Relaxed structures: Pbam PbZrO3(100) on Pnma LaScO3(001)

1 cell of PbZrO3(100) on 2 of LaScO3(001), with [001] along [010]; the film is strained by −1.3% and −2.0% in the plane and +1.7% along its normal. The learned potential PET-MAD placed the film on the substrate, for up to three pairs of terminations. DFT then relaxed up to 6 Å on each side of the interface, with the rest of the substrate held and the rest of the film rigid, and the same atoms of each slab alone.

The interface (28 La, 168 O, 28 Pb, 28 Sc and 28 Zr atoms), relaxed in r2SCAN+rVV10:
280
Lattice="0 8.0829 0 -11.5723 0 0 0 0 56" pbc="T T F"
O -9.545 0.126 7.026
O -3.759 0.126 7.026
O -9.547 3.919 7.022
O -3.761 3.919 7.022
O -11.462 6.065 7.467
O -5.676 6.065 7.467
La -8.523 2.028 7.839
La -2.736 2.028 7.839
La -8.811 6.067 7.765
La -3.025 6.067 7.765
Sc -11.372 4.091 7.923
Sc -5.586 4.091 7.923
Sc -11.371 8.038 7.925
Sc -5.585 8.038 7.925
O -6.038 2.023 8.065
O -0.251 2.023 8.065
O -7.451 4.442 9.031
O -1.665 4.442 9.031
O -7.448 7.679 9.034
O -1.662 7.679 9.034
O -10.45 4.363 9.658
O -4.664 4.363 9.658
O -10.447 7.756 9.655
O -4.661 7.756 9.655
O -8.9 2.022 10.135
O -3.114 2.022 10.135
La -6.064 6.062 10.609
La -0.278 6.062 10.609
Sc -8.655 4.045 10.695
Sc -2.869 4.045 10.695
Sc -8.655 8.081 10.695
Sc -2.868 8.081 10.695
La -11.32 2.023 10.759
La -5.534 2.023 10.759
O -8.474 6.063 11.254
O -2.688 6.063 11.254
O -6.979 0.462 11.868
O -1.192 0.462 11.868
O -6.979 3.58 11.868
O -1.193 3.58 11.868
O -9.86 0.427 12.369
O -4.073 0.427 12.369
O -9.86 3.614 12.369
O -4.073 3.614 12.369
O -11.384 6.062 12.962
O -5.598 6.062 12.962
Sc -5.786 0 13.526
Sc 0 0 13.526
La -8.425 2.021 13.463
La -2.639 2.021 13.463
Sc -5.786 4.041 13.526
Sc 0 4.041 13.526
La -8.933 6.062 13.588
La -3.147 6.062 13.588
O -5.974 2.021 14.09
O -0.188 2.021 14.09
O -7.499 4.469 14.682
O -1.713 4.469 14.682
O -7.499 7.655 14.682
O -1.713 7.655 14.682
O -10.392 4.469 15.205
O -4.606 4.469 15.205
O -10.392 7.655 15.205
O -4.606 7.655 15.205
O -8.867 2.021 15.798
O -3.081 2.021 15.798
La -6.04 6.062 16.3
La -0.254 6.062 16.3
Sc -8.679 0 16.362
Sc -2.893 0 16.362
La -11.319 2.021 16.424
La -5.532 2.021 16.424
Sc -8.679 4.041 16.362
Sc -2.893 4.041 16.362
O -8.491 6.062 16.926
O -2.705 6.062 16.926
O -6.966 0.427 17.519
O -1.18 0.427 17.519
O -6.966 3.614 17.519
O -1.18 3.614 17.519
O -9.86 0.427 18.041
O -4.073 0.427 18.041
O -9.86 3.614 18.041
O -4.073 3.614 18.041
O -11.384 6.062 18.634
O -5.598 6.062 18.634
La -8.425 2.021 19.136
La -2.639 2.021 19.136
Sc -5.786 0 19.198
Sc 0 0 19.198
Sc -5.786 4.041 19.198
Sc 0 4.041 19.198
La -8.933 6.062 19.26
La -3.147 6.062 19.26
O -5.974 2.021 19.762
O -0.188 2.021 19.762
O -7.499 4.469 20.355
O -1.713 4.469 20.355
O -7.499 7.655 20.355
O -1.713 7.655 20.355
O -4.575 4.473 20.847
O -4.576 7.649 20.846
O -10.387 4.46 20.88
O -10.387 7.661 20.878
O -8.863 2.02 21.485
O -3.095 2.019 21.572
Sc -2.892 4.068 22.022
La -6.048 6.061 21.983
La -0.184 6.06 22.018
Sc -2.894 8.051 22.023
Sc -8.687 0.021 22.065
La -11.29 2.02 22.101
La -5.529 2.019 22.059
Sc -8.685 4.018 22.065
O -2.572 6.06 22.533
O -8.521 6.06 22.604
O -6.84 0.276 22.975
O -6.839 3.761 22.977
O -1.133 0.379 23.144
O -1.132 3.661 23.149
O -4.085 0.137 23.737
O -9.914 0.363 23.734
O -9.91 3.673 23.74
O -4.081 3.896 23.739
O -11.327 6.057 24.648
O -5.774 6.059 24.554
Sc -0.173 0.049 24.829
Sc -6.037 0.068 24.755
La -2.929 2.012 24.834
Sc -6.033 3.967 24.757
Sc -0.174 3.982 24.838
La -3.2 6.051 24.835
La -8.809 6.057 24.908
O -5.548 2.017 25.114
O -11.388 2.013 25.401
La -8.969 2.023 25.365
O -7.817 4.08 25.684
O -7.825 8.042 25.678
O -1.975 4.144 25.805
O -1.979 7.954 25.791
O -3.045 2.002 27.15
O -3.285 6.045 27.29
Zr -2.788 4.035 27.774
Zr -2.765 8.044 27.767
Pb -6.058 5.968 28.037
Pb -5.862 1.964 28.058
O -4.493 0.233 28.728
O -4.561 3.791 28.658
O -10.142 3.493 29.12
O -7.105 7.638 29.146
O -1.429 7.935 29.116
O -1.547 4.134 29.22
O -7.205 4.471 29.247
O -9.89 0.203 29.409
Pb -8.817 2.103 30.186
O -5.213 6.03 30.333
Pb -8.655 6.348 30.293
O -5.858 1.999 30.365
Zr -11.456 3.993 30.474
Zr -11.504 8.064 30.525
Zr -5.798 4.06 30.684
Zr -5.726 8.02 30.667
O -11.199 6.018 30.754
Pb -2.879 2.008 30.892
O -0.376 1.977 30.956
Pb -2.783 5.972 30.989
O -4.051 3.869 31.831
O -4.097 0.131 31.888
O -10.037 3.628 32.107
O -7.152 7.765 32.08
O -10.139 0.246 32.247
O -7.034 4.223 32.235
O -1.299 4.336 32.182
O -1.32 7.689 32.176
O -2.546 1.981 33.246
Pb -11.464 1.994 33.279
Pb -11.566 6.038 33.295
O -3.198 6.019 33.432
Zr -8.596 4.001 33.539
Zr -8.594 8.04 33.542
Zr -2.808 4.001 33.649
Zr -2.809 8.04 33.645
Pb -5.661 1.973 33.836
O -8.984 6.019 33.759
O -8.242 1.979 33.903
Pb -5.737 6.025 33.88
O -4.387 0.217 34.919
O -4.38 3.728 34.924
O -1.368 4.18 35.089
O -7.162 4.377 35.092
O -7.153 7.658 35.085
O -1.374 7.857 35.09
O -9.934 0.225 35.252
O -9.933 3.739 35.252
Pb -8.653 1.988 36.337
O -6.077 1.975 36.271
Pb -8.576 6.017 36.296
O -5.333 6.019 36.411
Zr -11.505 3.995 36.532
Zr -11.506 8.034 36.529
Zr -5.719 3.998 36.633
Zr -5.719 8.037 36.636
O -11.118 6.017 36.749
Pb -2.865 1.984 36.828
O -0.293 1.974 36.896
Pb -2.79 6.012 36.867
O -4.148 0.224 37.913
O -4.143 3.743 37.911
O -7.153 4.177 38.079
O -1.375 4.382 38.074
O -1.367 7.659 38.08
O -7.161 7.852 38.075
O -10.171 0.213 38.245
O -10.165 3.725 38.239
Pb -11.446 1.966 39.327
O -2.455 1.98 39.258
Pb -11.523 6.023 39.284
O -3.198 6.019 39.409
Zr -8.596 4.001 39.516
Zr -8.594 8.04 39.519
Zr -2.808 4.001 39.626
Zr -2.809 8.04 39.623
O -8.984 6.019 39.737
Pb -5.661 1.973 39.813
O -8.242 1.979 39.88
Pb -5.737 6.025 39.858
O -4.387 0.217 40.897
O -4.38 3.728 40.902
O -1.368 4.18 41.067
O -7.162 4.377 41.069
O -7.153 7.658 41.063
O -1.374 7.857 41.068
O -9.934 0.225 41.229
O -9.933 3.739 41.229
O -6.077 1.975 42.248
Pb -8.653 1.988 42.314
Pb -8.576 6.017 42.273
O -5.333 6.019 42.388
Zr -11.505 3.995 42.509
Zr -11.506 8.034 42.506
Zr -5.719 3.998 42.611
Zr -5.719 8.037 42.613
O -11.118 6.017 42.726
Pb -2.865 1.984 42.805
Pb -2.79 6.012 42.844
O -0.293 1.974 42.873
O -4.118 0.222 43.816
O -4.206 3.674 43.917
O -7.215 4.154 44.005
O -1.396 4.385 44.001
O -1.379 7.648 44.013
O -7.112 7.802 44.137
O -10.175 0.145 44.238
O -10.213 3.778 44.259
O -2.427 1.989 45.156
Pb -0.007 5.996 45.193
Pb -11.467 1.979 45.267
O -3.185 6.039 45.332
Zr -8.555 4.031 45.456
Zr -8.579 8.013 45.523
Zr -2.83 0 45.577
Zr -2.899 4.005 45.623
O -9.022 5.986 45.81
O -8.544 1.962 45.889
Pb -5.603 2.125 46.006
Pb -5.616 6.357 46.089
O -4.487 0.173 46.661
O -4.341 3.658 46.87
O -1.332 4.101 46.962
O -1.353 7.964 46.994
O -7.29 7.625 47.131
O -7.409 4.106 47.198
O -9.973 0.076 47.373
O -10.04 3.795 47.395
Pb -8.532 2.206 48.137
Pb -8.476 6 48.148
Zr -0.106 3.983 48.406
Zr -0.037 8.044 48.378
O -0.075 1.968 49.017
O -11.512 6.01 48.965

The strained slab of Pbam PbZrO3(100) alone (84 O, 28 Pb and 28 Zr atoms), relaxed in r2SCAN+rVV10:
140
Lattice="0 8.0829 0 -11.5723 0 0 0 0 35.84" pbc="T T F"
O -2.633 1.954 6.971
O -2.773 5.993 7.021
Zr -2.616 3.968 7.577
Zr -2.689 8.027 7.601
Pb -5.82 5.979 7.835
Pb -5.784 2.2 7.851
O -4.32 0.063 8.609
O -4.267 3.788 8.566
O -6.894 4.087 8.788
O -7.009 7.612 8.847
O -1.396 7.938 9.011
O -10 3.607 9.121
O -1.444 4.093 9.07
O -9.809 0.193 9.363
Pb -8.669 6.395 9.946
O -5.735 1.949 10.095
Pb -8.726 2.143 10.056
O -5.281 5.969 10.146
Zr -11.422 4.003 10.377
Zr -11.488 8.077 10.417
Zr -5.745 4.019 10.531
Zr -5.717 8 10.459
Pb -2.842 1.965 10.716
O -11.115 6.031 10.674
O -0.329 1.977 10.84
Pb -2.746 5.972 10.81
O -4.13 0.084 11.736
O -4.065 3.807 11.693
O -7.207 7.767 11.825
O -7.074 4.146 11.991
O -1.312 4.362 12.02
O -1.347 7.651 11.99
O -10.072 3.617 12.053
O -10.185 0.222 12.189
O -2.534 1.956 13.096
Pb -11.439 1.986 13.188
Pb -11.522 6.038 13.155
O -3.179 5.998 13.274
Zr -8.577 3.98 13.381
Zr -8.575 8.019 13.385
Zr -2.789 3.98 13.492
Zr -2.79 8.019 13.488
O -8.965 5.997 13.602
O -8.223 1.958 13.745
Pb -5.642 1.952 13.678
Pb -5.718 6.004 13.723
O -4.368 0.196 14.762
O -4.361 3.707 14.767
O -1.349 4.159 14.932
O -7.143 4.356 14.934
O -7.135 7.637 14.928
O -1.355 7.836 14.933
O -9.915 0.204 15.094
O -9.914 3.718 15.094
O -6.058 1.954 16.114
Pb -8.557 5.996 16.138
Pb -8.634 1.967 16.179
O -5.314 5.998 16.254
Zr -11.486 3.974 16.374
Zr -11.487 8.013 16.371
Zr -5.7 3.977 16.476
Zr -5.7 8.016 16.479
O -11.099 5.996 16.591
Pb -2.846 1.963 16.67
O -0.274 1.953 16.739
Pb -2.772 5.991 16.71
O -4.129 0.203 17.756
O -4.124 3.721 17.754
O -7.134 4.156 17.921
O -1.356 4.361 17.917
O -1.349 7.638 17.922
O -7.142 7.831 17.917
O -10.152 0.192 18.087
O -10.146 3.704 18.082
O -2.436 1.959 19.1
Pb -11.504 6.002 19.126
Pb -11.427 1.944 19.17
O -3.179 5.998 19.252
Zr -8.577 3.98 19.359
Zr -8.575 8.019 19.362
Zr -2.789 3.98 19.469
Zr -2.79 8.019 19.465
O -8.965 5.997 19.579
O -8.223 1.958 19.723
Pb -5.642 1.952 19.656
Pb -5.718 6.004 19.701
O -4.368 0.196 20.739
O -4.361 3.707 20.744
O -1.349 4.159 20.909
O -7.143 4.356 20.912
O -7.135 7.637 20.905
O -1.355 7.836 20.91
O -9.915 0.204 21.072
O -9.914 3.718 21.072
O -6.058 1.954 22.091
Pb -8.557 5.996 22.116
Pb -8.634 1.967 22.157
O -5.314 5.998 22.231
Zr -11.487 8.013 22.349
Zr -11.486 3.974 22.352
Zr -5.7 3.977 22.454
Zr -5.7 8.016 22.456
Pb -2.846 1.963 22.648
O -11.099 5.996 22.569
O -0.274 1.953 22.716
Pb -2.772 5.991 22.687
O -4.099 0.201 23.658
O -4.187 3.653 23.759
O -7.196 4.133 23.848
O -1.377 4.364 23.844
O -1.36 7.627 23.855
O -7.093 7.781 23.98
O -10.156 0.124 24.08
O -10.194 3.757 24.102
O -2.409 1.968 24.999
Pb -11.56 5.975 25.035
Pb -11.448 1.958 25.109
O -3.166 6.018 25.174
Zr -8.536 4.01 25.299
Zr -8.561 7.992 25.365
Zr -2.811 8.062 25.42
Zr -2.88 3.984 25.466
O -8.525 1.941 25.732
O -9.003 5.965 25.652
Pb -5.584 2.104 25.848
Pb -5.597 6.336 25.932
O -4.468 0.152 26.504
O -4.322 3.637 26.712
O -1.313 4.08 26.804
O -1.334 7.943 26.836
O -7.39 4.085 27.041
O -7.271 7.604 26.974
O -9.955 0.055 27.216
O -10.021 3.774 27.238
Pb -8.513 2.185 27.98
Pb -8.457 5.979 27.99
Zr -0.087 3.962 28.249
Zr -0.018 8.023 28.221
O -11.493 5.989 28.808
O -0.056 1.946 28.859

The interface (28 La, 168 O, 28 Pb, 28 Sc and 28 Zr atoms), relaxed in r2SCAN+rVV10:
280
Lattice="0 8.0829 0 -11.5723 0 0 0 0 56" pbc="T T F"
O -9.545 0.126 7.001
O -3.759 0.126 7.001
O -9.547 3.919 6.997
O -3.761 3.919 6.997
O -11.462 6.065 7.441
O -5.676 6.065 7.441
La -8.811 6.067 7.74
La -3.025 6.067 7.74
La -8.523 2.028 7.814
La -2.736 2.028 7.814
Sc -11.372 4.091 7.897
Sc -5.586 4.091 7.897
Sc -11.371 8.038 7.899
Sc -5.585 8.038 7.899
O -6.038 2.023 8.04
O -0.251 2.023 8.04
O -7.451 4.442 9.006
O -1.665 4.442 9.006
O -7.448 7.679 9.009
O -1.662 7.679 9.009
O -10.45 4.363 9.633
O -4.664 4.363 9.633
O -10.447 7.756 9.629
O -4.661 7.756 9.629
O -8.9 2.022 10.11
O -3.114 2.022 10.11
La -6.064 6.062 10.584
La -0.278 6.062 10.584
La -11.32 2.023 10.733
La -5.534 2.023 10.733
Sc -8.655 4.045 10.669
Sc -2.869 4.045 10.669
Sc -8.655 8.081 10.669
Sc -2.868 8.081 10.669
O -8.474 6.063 11.229
O -2.688 6.063 11.229
O -6.979 0.462 11.843
O -1.192 0.462 11.843
O -6.979 3.58 11.843
O -1.193 3.58 11.843
O -9.86 0.427 12.344
O -4.073 0.427 12.344
O -9.86 3.614 12.344
O -4.073 3.614 12.344
O -11.384 6.062 12.936
O -5.598 6.062 12.936
La -8.425 2.021 13.438
La -2.639 2.021 13.438
Sc -5.786 0 13.5
Sc 0 0 13.5
Sc -5.786 4.041 13.5
Sc 0 4.041 13.5
La -8.933 6.062 13.562
La -3.147 6.062 13.562
O -5.974 2.021 14.064
O -0.188 2.021 14.064
O -7.499 4.469 14.657
O -1.713 4.469 14.657
O -7.499 7.655 14.657
O -1.713 7.655 14.657
O -10.392 4.469 15.18
O -4.606 4.469 15.18
O -10.392 7.655 15.18
O -4.606 7.655 15.18
O -8.867 2.021 15.772
O -3.081 2.021 15.772
Sc -8.679 0 16.336
Sc -2.893 0 16.336
Sc -8.679 4.041 16.336
Sc -2.893 4.041 16.336
La -6.04 6.062 16.274
La -0.254 6.062 16.274
La -11.319 2.021 16.399
La -5.532 2.021 16.399
O -8.491 6.062 16.901
O -2.705 6.062 16.901
O -6.966 0.427 17.493
O -1.18 0.427 17.493
O -6.966 3.614 17.493
O -1.18 3.614 17.493
O -9.86 0.427 18.016
O -4.073 0.427 18.016
O -9.86 3.614 18.016
O -4.073 3.614 18.016
O -11.384 6.062 18.608
O -5.598 6.062 18.608
La -8.425 2.021 19.11
La -2.639 2.021 19.11
Sc -5.786 0 19.173
Sc 0 0 19.173
Sc -5.786 4.041 19.173
Sc 0 4.041 19.173
La -8.933 6.062 19.235
La -3.147 6.062 19.235
O -5.974 2.021 19.737
O -0.188 2.021 19.737
O -7.499 4.469 20.329
O -1.713 4.469 20.329
O -7.499 7.655 20.329
O -1.713 7.655 20.329
O -10.384 4.463 20.842
O -4.583 4.476 20.828
O -4.583 7.648 20.828
O -10.384 7.661 20.843
O -8.855 2.021 21.464
O -3.112 2.021 21.534
Sc -8.687 0.013 22.02
La -5.538 2.021 22.046
Sc -8.687 4.029 22.02
Sc -2.9 4.067 22.006
La -6.04 6.062 21.965
La -0.194 6.063 21.988
Sc -2.9 8.058 22.006
La -11.298 2.021 22.06
O -2.586 6.062 22.513
O -8.509 6.062 22.57
O -6.854 0.278 22.968
O -6.854 3.764 22.968
O -1.149 0.402 23.122
O -1.15 3.639 23.123
O -4.087 0.143 23.728
O -9.929 0.352 23.678
O -9.93 3.69 23.677
O -4.087 3.901 23.729
O -11.376 6.063 24.527
O -5.785 6.063 24.564
Sc -6.039 0.064 24.744
Sc -6.039 3.978 24.744
Sc -0.177 0.057 24.789
Sc -0.177 3.986 24.789
La -3.193 6.064 24.833
La -2.954 2.022 24.875
La -8.787 6.063 24.877
O -5.571 2.021 25.068
La -8.937 2.021 25.202
O -11.347 2.021 25.379
O -7.837 4.078 25.655
O -7.837 8.048 25.655
O -1.973 4.147 25.788
O -1.974 7.982 25.788
O -2.977 2.024 27.227
O -3.243 6.065 27.265
Zr -2.692 4.096 27.807
Zr -2.694 8.036 27.807
Pb -5.852 2.029 28.06
Pb -11.079 6.068 28.071
O -1.146 4.383 28.913
O -1.147 7.753 28.913
O -4.243 0.185 29.056
O -4.242 3.866 29.056
O -9.952 4.616 29.306
O -9.951 7.522 29.306
O -7.041 0.601 29.368
O -7.041 3.455 29.369
O -11.464 2.028 30.443
Pb -8.38 2.028 30.516
Pb -8.632 6.069 30.533
Zr -5.578 4.079 30.637
Zr -5.579 8.059 30.637
Zr -11.362 0.029 30.696
Zr -11.362 4.027 30.698
O -5.972 6.069 30.723
Pb -2.621 2.029 30.907
O -0.201 6.069 30.911
Pb -2.492 6.068 31.024
O -5.115 2.027 31.063
O -1.533 0.157 31.903
O -1.534 3.898 31.905
O -7.061 0.371 32.195
O -7.059 3.683 32.196
O -10.006 4.204 32.208
O -10.009 7.935 32.211
O -4.298 4.403 32.293
O -4.298 7.735 32.293
Pb -5.609 2.026 33.341
O -3.013 2.028 33.319
Pb -5.499 6.069 33.471
O -2.337 6.069 33.488
Zr -8.514 0.007 33.598
Zr -8.512 4.051 33.595
Zr -2.727 0.007 33.701
Zr -2.728 4.051 33.705
O -8.124 6.068 33.815
Pb -11.447 2.023 33.892
Pb -11.37 6.075 33.936
O -8.866 2.029 33.959
O -1.148 0.267 34.975
O -1.156 3.777 34.98
O -4.168 4.229 35.145
O -9.946 4.427 35.147
O -9.954 7.707 35.141
O -4.161 7.906 35.146
O -7.173 0.275 35.307
O -7.175 3.788 35.307
O -11.03 2.025 36.327
Pb -8.455 2.038 36.392
Pb -8.531 6.067 36.352
O -0.202 6.069 36.467
Zr -5.602 0 36.584
Zr -5.603 4.045 36.587
Zr -11.388 0.004 36.692
Zr -11.389 4.048 36.689
O -5.99 6.067 36.804
Pb -2.67 2.034 36.883
Pb -2.745 6.061 36.923
O -5.243 2.023 36.952
O -1.388 0.274 37.969
O -1.392 3.792 37.967
O -9.955 4.227 38.135
O -4.16 4.432 38.13
O -4.168 7.709 38.136
O -9.947 7.902 38.13
O -6.937 0.262 38.3
O -6.943 3.775 38.295
O -3.08 2.03 39.314
Pb -5.585 6.073 39.339
Pb -5.662 2.015 39.383
O -2.337 6.069 39.465
Zr -8.514 0.007 39.575
Zr -8.512 4.051 39.572
Zr -2.727 0.007 39.678
Zr -2.728 4.051 39.682
O -8.124 6.068 39.792
Pb -11.447 2.023 39.869
O -8.866 2.029 39.936
Pb -11.37 6.075 39.914
O -1.148 0.267 40.952
O -1.156 3.777 40.957
O -4.168 4.229 41.122
O -9.946 4.427 41.125
O -9.954 7.707 41.118
O -4.161 7.906 41.123
O -7.173 0.275 41.285
O -7.175 3.788 41.285
O -11.03 2.025 42.304
Pb -8.531 6.067 42.329
Pb -8.455 2.038 42.37
O -0.202 6.069 42.444
Zr -5.602 0 42.562
Zr -5.603 4.045 42.565
Zr -11.388 0.004 42.669
Zr -11.389 4.048 42.667
O -5.99 6.067 42.782
O -5.243 2.023 42.929
Pb -2.67 2.034 42.861
Pb -2.745 6.061 42.9
O -9.902 4.297 44.036
O -4.058 4.402 44.011
O -4.062 7.724 44.013
O -9.902 7.833 44.035
O -1.28 0.329 44.067
O -1.279 3.723 44.066
O -6.837 0.15 44.313
O -6.842 3.897 44.311
O -3.201 2.026 45.168
Pb -5.787 6.066 45.247
Pb -5.705 2.024 45.337
O -2.392 6.066 45.529
Zr -8.543 0.038 45.566
O -8.656 2.025 45.626
Zr -8.545 4.013 45.571
Zr -2.734 4.053 45.622
O -8.073 6.067 45.632
Zr -2.74 8.079 45.617
Pb -11.257 6.067 45.732
Pb -11.471 2.02 45.892
O -9.997 4.562 46.932
O -9.996 7.575 46.931
O -1.35 0.619 47
O -1.341 3.429 46.996
O -4.12 0.122 47.189
O -4.111 3.924 47.195
O -7.153 4.043 47.272
O -7.16 8.08 47.277
Pb -8.779 6.072 48.109
Pb -2.417 2.028 48.329
Zr -5.633 0.015 48.412
Zr -5.631 4.027 48.412
O -5.535 2.02 49.05
O -5.649 6.062 48.977

The strained slab of Pbam PbZrO3(100) alone (84 O, 28 Pb and 28 Zr atoms), relaxed in r2SCAN+rVV10:
140
Lattice="0 8.0829 0 -11.5723 0 0 0 0 35.84" pbc="T T F"
O -2.792 6.068 6.995
O -2.75 2.027 7.073
Zr -2.737 4.069 7.64
Zr -2.736 8.067 7.64
Pb -5.924 2.038 7.799
Pb -11.131 6.07 7.834
O -1.209 4.285 8.775
O -1.204 7.852 8.771
O -4.227 0.11 8.876
O -4.236 3.941 8.869
O -7.011 0.627 9.091
O -7.017 3.44 9.095
O -9.991 4.622 9.114
O -9.988 7.518 9.114
O -11.432 2.029 10.339
Pb -8.407 2.029 10.279
Pb -8.698 6.068 10.345
Zr -11.391 0.025 10.493
Zr -11.393 4.032 10.495
Zr -5.616 4.083 10.452
O -5.996 6.072 10.514
Zr -5.615 8.06 10.45
Pb -2.615 2.03 10.697
O -0.242 6.071 10.731
O -5.13 2.03 10.837
Pb -2.512 6.07 10.815
O -1.566 0.167 11.717
O -1.567 3.892 11.719
O -7.114 0.384 11.947
O -7.112 3.673 11.947
O -10.023 4.228 12.011
O -10.026 7.913 12.014
O -4.346 4.395 12.102
O -4.345 7.748 12.102
Pb -5.611 2.028 13.13
O -3.062 2.03 13.135
Pb -5.514 6.072 13.297
O -2.361 6.071 13.285
Zr -8.538 0.008 13.396
Zr -8.536 4.052 13.392
Zr -2.751 0.009 13.499
Zr -2.751 4.052 13.502
O -8.148 6.069 13.613
Pb -11.47 2.024 13.689
Pb -11.394 6.076 13.734
O -8.89 2.03 13.756
O -1.172 0.269 14.773
O -1.179 3.779 14.778
O -4.191 4.231 14.943
O -9.97 4.428 14.945
O -9.978 7.709 14.939
O -4.185 7.908 14.944
O -7.197 0.276 15.105
O -7.199 3.79 15.105
O -11.054 2.026 16.125
Pb -8.555 6.068 16.149
Pb -8.479 2.039 16.19
O -0.226 6.07 16.265
Zr -5.626 0.002 16.382
Zr -5.627 4.046 16.385
Zr -11.412 0.005 16.489
Zr -11.412 4.049 16.487
O -6.014 6.068 16.602
O -5.266 2.025 16.75
Pb -2.694 2.035 16.681
Pb -2.769 6.063 16.721
O -1.411 0.275 17.767
O -1.416 3.794 17.765
O -9.979 4.228 17.932
O -4.184 4.433 17.928
O -4.192 7.71 17.933
O -9.971 7.903 17.928
O -6.96 0.264 18.098
O -6.967 3.776 18.093
O -3.104 2.032 19.111
Pb -5.609 6.074 19.137
Pb -5.686 2.017 19.181
O -2.361 6.071 19.263
Zr -8.538 0.008 19.373
Zr -8.536 4.052 19.37
Zr -2.751 0.009 19.476
Zr -2.751 4.052 19.48
O -8.148 6.069 19.59
Pb -11.47 2.024 19.667
O -8.89 2.03 19.734
Pb -11.394 6.076 19.712
O -1.172 0.269 20.75
O -1.179 3.779 20.755
O -4.191 4.231 20.92
O -9.97 4.428 20.923
O -9.978 7.709 20.916
O -4.185 7.908 20.921
O -7.197 0.276 21.083
O -7.199 3.79 21.082
O -11.054 2.026 22.102
Pb -8.555 6.068 22.127
Pb -8.479 2.039 22.168
O -0.226 6.07 22.242
Zr -5.626 0.002 22.36
Zr -5.627 4.046 22.363
Zr -11.412 0.005 22.467
Zr -11.412 4.049 22.465
O -6.014 6.068 22.58
O -5.266 2.025 22.727
Pb -2.694 2.035 22.658
Pb -2.769 6.063 22.698
O -9.926 4.298 23.834
O -4.082 4.403 23.809
O -4.086 7.725 23.811
O -9.926 7.834 23.833
O -1.304 0.331 23.865
O -1.303 3.724 23.864
O -6.861 0.152 24.111
O -6.865 3.899 24.109
O -3.225 2.027 24.966
Pb -5.811 6.067 25.045
Pb -5.729 2.025 25.134
O -2.415 6.068 25.327
Zr -8.567 0.039 25.364
O -8.68 2.026 25.424
Zr -8.569 4.014 25.368
Zr -2.758 4.055 25.419
O -8.097 6.068 25.43
Zr -2.764 8.081 25.415
Pb -11.281 6.069 25.53
Pb -11.494 2.022 25.69
O -10.021 4.563 26.73
O -10.02 7.576 26.729
O -1.373 0.62 26.798
O -1.365 3.43 26.794
O -4.144 0.124 26.987
O -4.135 3.925 26.993
O -7.176 4.045 27.07
O -7.184 8.082 27.075
Pb -8.803 6.073 27.907
Pb -2.441 2.029 28.127
Zr -5.657 0.016 28.21
Zr -5.655 4.028 28.21
O -5.559 2.022 28.847
O -5.673 6.063 28.775
